Relaxed crystal structures

BaTiS2 (P21/m), relaxed in r2SCAN:
{"group": "P2_1/m", "cell": {"a": 4.945, "b": 4.041, "c": 9.597, "beta": 90.79}, "sites": [["Ba", "2e", 0.2432, 0.25, 0.3335], ["Ti", "2e", 0.2617, 0.25, 0.9249], ["S", "2e", 0.2527, 0.25, 0.6617], ["S", "2e", 0.755, 0.25, 0.925]]}
